Relaxed structures from a DFT study of Al on Si's site next to interstitial H in SiO2 (P3221)

They can include metastable forms, forms that only their symmetry keeps from distorting, and reference structures, such as a clean host or a free molecule. Many lattices were held, and may come from another functional. Learned potentials proposed many of the starting structures, and made any amorphous part.

A supercell with the defect (1 Al, 1 H, 48 O and 23 Si atoms), relaxed in HSE06:
73
Lattice="0 -8.5203 -5.416 0 8.5203 -5.416 9.8384 0 -5.416" pbc="T T T"
O 8.159 0.597 -13.795
O 8.718 3.093 -13.263
O 6.356 -1.208 -13.17
Si 9.683 -4.242 -12.66
Si 7.257 -0.012 -12.603
Si 9.611 4.244 -12.591
O 8.769 -3.097 -11.994
O 6.3 1.116 -11.978
O 8.673 5.397 -11.985
O 3.298 -0.615 -11.473
O 5.682 3.612 -11.518
O 8.223 -0.578 -11.439
Si 3.796 -1.998 -10.814
Si 8.694 -1.986 -10.831
Si 6.19 2.251 -10.841
Si 8.679 6.512 -10.81
O 7.667 -6.047 -10.181
O 5.245 -1.761 -10.164
O 7.627 2.49 -10.155
O 2.706 2.653 -10.135
O 2.774 -2.478 -9.666
O 7.706 -2.493 -9.669
O 0.281 1.766 -9.68
O 5.149 1.759 -9.707
O 7.751 6.022 -9.593
Si 8.666 -6.539 -9.018
Si 6.248 -2.286 -9.017
Si 1.308 -2.241 -9.045
Si 3.727 2.038 -9.02
Si 8.657 1.997 -9.019
Si 6.27 6.274 -8.991
O 5.757 -3.694 -8.423
O 0.787 -3.619 -8.39
O 8.177 0.607 -8.362
O 3.149 0.676 -8.413
O 5.731 4.872 -8.384
O 3.843 -5.428 -7.933
O 1.315 -1.095 -7.915
O 8.748 3.132 -7.875
O 3.841 3.158 -7.866
O 6.316 -1.177 -7.844
Si 4.764 -4.275 -7.28
Si 7.239 -0.022 -7.209
Si 2.212 0.064 -7.233
Si 4.809 4.271 -7.214
O 3.831 -3.146 -6.685
O 1.237 1.23 -6.671
O 6.3 1.134 -6.605
O 3.87 5.407 -6.563
O 1.436 -7.384 -6.543
O 0.765 -4.878 -6.077
O 5.729 3.63 -6.062
O 8.168 -0.623 -6.036
O 3.074 -0.478 -6.017
O 0.716 3.676 -6.003
Al 3.848 -1.903 -5.519
Si 1.287 -6.245 -5.412
Si 6.223 2.236 -5.432
Si 1.246 2.262 -5.433
O 2.719 2.456 -4.815
O 0.336 6.728 -4.839
O 0.312 -1.759 -4.75
O 5.314 -1.68 -4.698
H 2.724 -3.701 -4.409
O 2.691 -2.736 -4.265
O 0.266 1.747 -4.26
O 5.196 1.722 -4.31
Si 3.748 1.976 -3.667
Si 1.231 -2.284 -3.558
O 3.254 0.604 -2.986
O 0.714 -3.653 -2.925
O 1.459 -1.161 -2.454
Si 2.367 0.005 -1.793

A supercell with the defect (1 Al, 1 H, 48 O and 23 Si atoms), relaxed in PBEsol:
73
Lattice="0 -8.5203 -5.416 0 8.5203 -5.416 9.8384 0 -5.416" pbc="T T T"
O 8.155 0.56 -13.819
O 8.691 3.068 -13.236
O 6.338 -1.237 -13.142
Si 9.664 -4.237 -12.661
Si 7.242 -0.015 -12.601
Si 9.596 4.243 -12.592
O 8.74 -3.069 -12.02
O 6.271 1.137 -12.011
O 8.652 5.426 -12.018
O 5.674 3.648 -11.49
O 3.302 -0.575 -11.448
O 8.213 -0.542 -11.406
Si 3.807 -1.981 -10.814
Si 8.7 -1.971 -10.827
Si 6.193 2.263 -10.844
Si 8.685 6.525 -10.812
O 7.706 -6.042 -10.209
O 5.279 -1.748 -10.187
O 7.655 2.496 -10.184
O 2.731 2.703 -10.142
O 5.171 1.749 -9.685
O 0.318 1.754 -9.651
O 2.803 -2.482 -9.642
O 7.74 -2.501 -9.634
O 7.781 6.005 -9.572
Si 8.677 -6.556 -9.015
Si 1.313 -2.25 -9.045
Si 6.255 -2.3 -9.011
Si 3.73 2.035 -9.014
Si 8.661 1.983 -9.018
Si 6.276 6.261 -8.996
O 5.749 -3.73 -8.451
O 0.779 -3.65 -8.417
O 8.166 0.573 -8.386
O 3.125 0.652 -8.449
O 5.72 4.838 -8.418
O 3.817 -5.458 -7.898
O 1.283 -1.115 -7.887
O 6.285 -1.201 -7.81
O 3.824 3.13 -7.82
O 8.72 3.112 -7.848
Si 4.747 -4.275 -7.281
Si 7.219 -0.021 -7.205
Si 2.195 0.066 -7.232
Si 4.801 4.276 -7.21
O 3.802 -3.123 -6.718
O 1.211 1.251 -6.691
O 1.428 -7.354 -6.565
O 6.272 1.162 -6.634
O 3.849 5.435 -6.591
O 0.752 -4.84 -6.048
O 8.157 -0.587 -6.005
O 3.072 -0.448 -5.998
O 0.703 3.706 -5.973
O 5.735 3.674 -6.031
Al 3.852 -1.892 -5.524
Si 1.295 -6.223 -5.408
Si 1.251 2.275 -5.429
Si 6.234 2.254 -5.432
O 0.364 6.741 -4.866
O 0.345 -1.749 -4.774
O 2.748 2.476 -4.84
O 5.341 -1.664 -4.723
H 2.739 -3.741 -4.433
O 2.719 -2.76 -4.261
O 5.228 1.719 -4.283
O 0.298 1.735 -4.228
Si 3.754 1.965 -3.669
Si 1.243 -2.305 -3.562
O 0.71 -3.695 -2.953
O 3.245 0.566 -3.024
O 1.447 -1.191 -2.425
Si 2.359 0.005 -1.795

A supercell with the defect (1 Al, 1 H, 48 O and 23 Si atoms), relaxed in RPBE:
73
Lattice="0 -8.5203 -5.416 0 8.5203 -5.416 9.8384 0 -5.416" pbc="T T T"
O 8.146 0.548 -13.837
O 8.678 3.061 -13.225
O 6.317 -1.241 -13.134
Si 9.659 -4.242 -12.656
Si 7.23 -0.011 -12.607
Si 9.591 4.242 -12.59
O 8.721 -3.07 -12.026
O 6.257 1.152 -12.025
O 8.642 5.43 -12.022
O 5.677 3.67 -11.469
O 3.29 -0.56 -11.439
O 8.208 -0.53 -11.405
Si 3.8 -1.977 -10.818
Si 8.697 -1.967 -10.83
Si 6.204 2.272 -10.842
Si 8.687 6.531 -10.809
O 7.718 -6.024 -10.223
O 5.284 -1.743 -10.202
O 7.683 2.505 -10.2
O 2.755 2.668 -10.169
O 5.204 1.738 -9.665
O 2.811 -2.492 -9.632
O 7.746 -2.505 -9.624
O 0.328 1.742 -9.643
O 7.794 5.996 -9.559
Si 8.677 -6.558 -9.02
Si 1.313 -2.255 -9.039
Si 6.249 -2.303 -9.013
Si 3.742 2.014 -9.018
Si 8.673 1.973 -9.02
Si 6.278 6.257 -8.997
O 5.744 -3.743 -8.459
O 3.144 0.62 -8.459
O 0.779 -3.667 -8.423
O 8.167 0.554 -8.402
O 5.708 4.827 -8.433
O 3.809 -5.475 -7.873
O 1.275 -1.125 -7.867
O 6.263 -1.204 -7.803
O 3.805 3.117 -7.817
O 8.713 3.096 -7.834
Si 4.741 -4.276 -7.274
Si 7.211 -0.021 -7.209
Si 2.199 0.065 -7.231
Si 4.784 4.273 -7.214
O 3.787 -3.117 -6.725
O 1.216 1.263 -6.7
O 1.395 -7.346 -6.593
O 6.26 1.173 -6.646
O 3.823 5.439 -6.605
O 0.756 -4.825 -6.032
O 8.155 -0.574 -5.999
O 3.085 -0.427 -5.989
O 0.71 3.722 -5.966
O 5.725 3.69 -6.023
Al 3.866 -1.88 -5.531
Si 1.297 -6.226 -5.413
Si 1.265 2.284 -5.428
Si 6.236 2.262 -5.433
O 0.373 6.755 -4.868
O 0.353 -1.74 -4.789
O 2.769 2.495 -4.843
O 5.366 -1.651 -4.741
H 2.764 -3.708 -4.399
O 5.247 1.712 -4.268
O 2.737 -2.737 -4.236
O 0.322 1.726 -4.218
Si 3.761 1.958 -3.663
Si 1.234 -2.302 -3.56
O 0.706 -3.706 -2.967
O 3.242 0.545 -3.037
O 1.411 -1.192 -2.409
Si 2.343 0.006 -1.799

A supercell with the defect (1 Al, 1 H, 48 O and 23 Si atoms), relaxed in r2SCAN:
73
Lattice="0 -8.5203 -5.416 0 8.5203 -5.416 9.8384 0 -5.416" pbc="T T T"
O 8.146 0.579 -13.816
O 6.347 -1.227 -13.151
O 8.708 3.075 -13.249
Si 9.672 -4.242 -12.658
Si 7.247 -0.014 -12.605
Si 9.602 4.242 -12.593
O 8.753 -3.085 -12.006
O 6.288 1.127 -11.991
O 8.663 5.413 -12.007
O 3.291 -0.586 -11.46
O 5.688 3.629 -11.498
O 8.224 -0.558 -11.43
Si 3.792 -1.981 -10.814
Si 8.7 -1.975 -10.832
Si 6.203 2.257 -10.837
Si 8.675 6.518 -10.814
O 7.686 -6.039 -10.199
O 5.257 -1.759 -10.18
O 7.658 2.486 -10.172
O 2.728 2.648 -10.149
O 2.782 -2.468 -9.652
O 7.722 -2.486 -9.654
O 0.299 1.761 -9.668
O 5.176 1.759 -9.683
O 7.76 6.01 -9.585
Si 8.67 -6.549 -9.021
Si 6.249 -2.292 -9.017
Si 1.301 -2.242 -9.044
Si 3.734 2.026 -9.015
Si 8.672 1.981 -9.018
Si 6.269 6.263 -8.989
O 5.754 -3.71 -8.436
O 0.775 -3.633 -8.405
O 8.177 0.582 -8.379
O 3.147 0.653 -8.425
O 5.712 4.855 -8.397
O 3.842 -5.451 -7.91
O 1.291 -1.102 -7.898
O 8.741 3.111 -7.857
O 6.295 -1.185 -7.833
O 3.82 3.143 -7.846
Si 4.764 -4.279 -7.275
Si 7.225 -0.019 -7.213
Si 2.203 0.063 -7.231
Si 4.787 4.275 -7.209
O 3.826 -3.137 -6.695
O 1.236 1.249 -6.681
O 1.42 -7.365 -6.566
O 6.291 1.16 -6.629
O 3.845 5.428 -6.578
O 0.762 -4.855 -6.06
O 8.148 -0.606 -6.02
O 3.068 -0.471 -6.005
O 0.708 3.695 -5.986
O 5.711 3.653 -6.041
Al 3.851 -1.9 -5.518
Si 1.292 -6.236 -5.414
Si 6.228 2.249 -5.434
Si 1.259 2.276 -5.431
O 0.341 6.736 -4.852
O 0.332 -1.758 -4.765
O 2.744 2.474 -4.829
O 5.326 -1.672 -4.707
H 2.748 -3.708 -4.404
O 2.712 -2.741 -4.257
O 5.218 1.715 -4.296
O 0.298 1.743 -4.241
Si 3.757 1.969 -3.668
Si 1.237 -2.295 -3.56
O 3.242 0.585 -3.011
O 0.71 -3.675 -2.942
O 1.449 -1.178 -2.438
Si 2.355 0.009 -1.799
